Relaxed surfaces of AlSbGe8 (R3m)

Miller indices refer to the conventional cell with roughly a = 4.1 Å, c = 50.1 Å. A slab's termination, or an adsorbate's site, needn't be the most stable one. Unless it was free, the lattice is the bulk crystal's, which may come from another functional.

A (0001) slab (1 Al, 8 Ge and 1 Sb atoms), relaxed in r2SCAN+rVV10 with the first 3 atoms held:
10
Lattice="4.0678 0 0 -2.0339 3.5228 0 0 0 28.3645" pbc="T T F"
Ge 0 2.349 13.626
Ge 0 0 14.417
Ge 0 0 16.869
Ge 0 0 7.134
Ge 2.034 1.174 7.858
Ge 2.034 1.174 10.367
Ge 0 2.349 11.151
Ge 2.034 1.174 17.679
Al 2.034 1.174 20.17
Sb 0 2.349 21.552

A (01-15) slab (4 Al, 32 Ge and 4 Sb atoms), relaxed in r2SCAN+rVV10 with the first 20 atoms held:
40
Lattice="4.0678 0 0 2.0339 17.714 0 0 0 25.19" pbc="T T F"
Sb 4.068 2.587 10.532
Ge 4.068 9.648 10.523
Ge 2.034 13.1 10.491
Ge 4.068 16.564 10.464
Ge 2.034 6.193 10.554
Al 2.034 1.188 11.285
Ge 4.068 11.964 11.337
Ge 2.034 15.413 11.304
Ge 4.068 5.066 11.403
Ge 2.034 8.51 11.368
Ge 2.034 8.481 13.847
Ge 4.068 11.932 13.815
Ge 2.034 15.397 13.787
Sb 2.034 1.419 13.855
Ge 4.068 5.026 13.878
Al 4.068 0.02 14.609
Ge 4.068 14.246 14.628
Ge 2.034 3.898 14.726
Ge 4.068 7.342 14.692
Ge 2.034 10.796 14.66
Sb 2.034 4.08 6.679
Ge 4.068 14.371 6.824
Ge 4.068 7.381 6.969
Ge 4.068 0.304 7.743
Al 4.068 2.821 7.847
Ge 2.034 11.047 7.854
Ge 4.068 9.65 8.046
Ge 2.034 13.467 7.97
Ge 4.068 16.613 7.968
Ge 2.034 6.36 8.056
Ge 4.068 14.016 17.115
Ge 2.034 3.577 17.216
Ge 4.068 7.305 17.194
Ge 2.034 10.334 17.173
Sb 4.068 0.242 17.346
Ge 2.034 5.976 17.467
Ge 2.034 12.722 17.45
Al 4.068 16.41 17.588
Ge 4.068 9.496 18.37
Ge 4.068 2.75 18.452

A (10-14) slab (8 Al, 64 Ge and 8 Sb atoms), relaxed in r2SCAN+rVV10 with the first 32 atoms held:
80
Lattice="8.1355 0 0 0 17.3601 0 0 0 27.2196" pbc="T T F"
Ge 2.034 5.128 11.196
Ge 6.102 5.128 11.196
Al 0 0.497 11.278
Al 4.068 0.497 11.278
Ge 2.034 11.255 11.913
Ge 6.102 11.255 11.913
Ge 0 15.472 11.948
Ge 4.068 15.472 11.948
Ge 0 4.693 12.538
Ge 4.068 4.693 12.538
Ge 2.034 8.892 12.577
Ge 6.102 8.892 12.577
Sb 0 2.163 13.249
Sb 4.068 2.163 13.249
Ge 2.034 15.012 13.297
Ge 6.102 15.012 13.297
Ge 0 8.445 13.923
Ge 4.068 8.445 13.923
Ge 2.034 12.652 13.96
Ge 6.102 12.652 13.96
Ge 0 6.081 14.587
Ge 4.068 6.081 14.587
Al 2.034 1.45 14.669
Al 6.102 1.45 14.669
Ge 0 12.208 15.305
Ge 4.068 12.208 15.305
Ge 2.034 16.425 15.339
Ge 6.102 16.425 15.339
Ge 2.034 5.646 15.929
Ge 6.102 5.646 15.929
Ge 0 9.845 15.969
Ge 4.068 9.845 15.969
Ge 4.799 6.679 7.106
Ge 7.443 6.662 7.119
Ge 6.124 11.581 7.167
Ge 2.046 11.477 8.004
Al 5.373 16.135 8.077
Al 2.831 16.209 8.071
Ge 4.148 4.701 8.283
Ge 8.046 4.663 8.283
Ge 6.187 13.869 8.445
Ge 4.249 10.49 8.515
Ge 7.987 10.47 8.53
Ge 1.929 13.961 8.536
Ge 2.042 3.697 9.105
Ge 4.109 8.025 9.133
Ge 8.107 8.018 9.144
Ge 6.082 3.512 9.164
Sb 6.117 0.867 9.646
Sb 2.019 0.983 9.619
Ge 4.087 14.111 9.908
Ge 8.091 13.998 9.997
Ge 2.043 7.529 10.469
Ge 6.102 7.55 10.541
Ge 4.058 11.736 10.635
Ge 0.007 11.679 10.674
Ge 4.071 15.949 16.626
Ge 0.015 16.018 16.618
Sb 6.119 3.056 16.723
Sb 2.004 3.062 16.845
Ge 8.112 13.657 17.244
Ge 4.054 13.599 17.305
Ge 2.019 9.457 17.366
Ge 6.126 9.604 17.37
Ge 6.244 7.198 17.979
Ge 1.901 7.004 18.06
Al 4.118 2.367 18.309
Al 8.057 2.445 18.416
Ge 6.108 13.474 18.666
Ge 2.03 13.626 18.733
Ge 4.157 6.235 18.765
Ge 1.064 11.364 18.812
Ge 0.111 17.203 18.819
Ge 3.929 17.157 18.81
Ge 6.102 16.004 19.233
Ge 6.728 11.05 19.481
Ge 8.053 6.689 19.595
Ge 1.994 15.966 20.042
Sb 4.642 4.205 20.287
Sb 7.533 4.163 20.447

A (01-18) slab (4 Al, 32 Ge and 4 Sb atoms), relaxed in r2SCAN+rVV10 with the first 14 atoms held:
40
Lattice="4.0678 0 0 0 19.1719 0 0 0 26.4155" pbc="T T F"
Ge 2.034 1.962 11.346
Ge 2.034 16.462 11.414
Ge 0 5.379 11.92
Ge 0 0.697 11.982
Ge 2.034 4.1 12.548
Sb 2.034 9.047 12.634
Al 0 7.539 13.134
Ge 0 12.596 13.282
Ge 2.034 11.338 13.922
Ge 2.034 16.004 13.85
Ge 0 0.236 14.417
Ge 0 14.736 14.485
Ge 2.034 3.653 14.991
Ge 2.034 18.143 15.053
Ge 0 16.163 6.926
Ge 0 3.83 7.912
Ge 2.034 15.413 8.147
Ge 2.034 0.436 8.337
Ge 0 18.209 8.402
Ge 2.034 2.774 8.931
Sb 0 11.047 9.021
Ge 0 5.803 9.461
Ge 2.034 7.199 9.459
Al 2.034 9.636 10.01
Ge 2.034 14.256 10.273
Ge 0 12.969 10.834
Ge 0 17.732 10.839
Ge 0 2.38 15.496
Sb 0 7.24 15.761
Ge 2.034 10.474 16.312
Al 2.034 5.693 16.467
Ge 2.034 12.813 16.893
Ge 0 14.186 16.903
Ge 0 9.408 17.353
Ge 2.034 17.16 17.453
Ge 2.034 0.335 17.921
Ge 0 1.682 17.889
Ge 0 16.127 18.469
Al 0 3.97 18.792
Sb 2.034 5.522 19.154
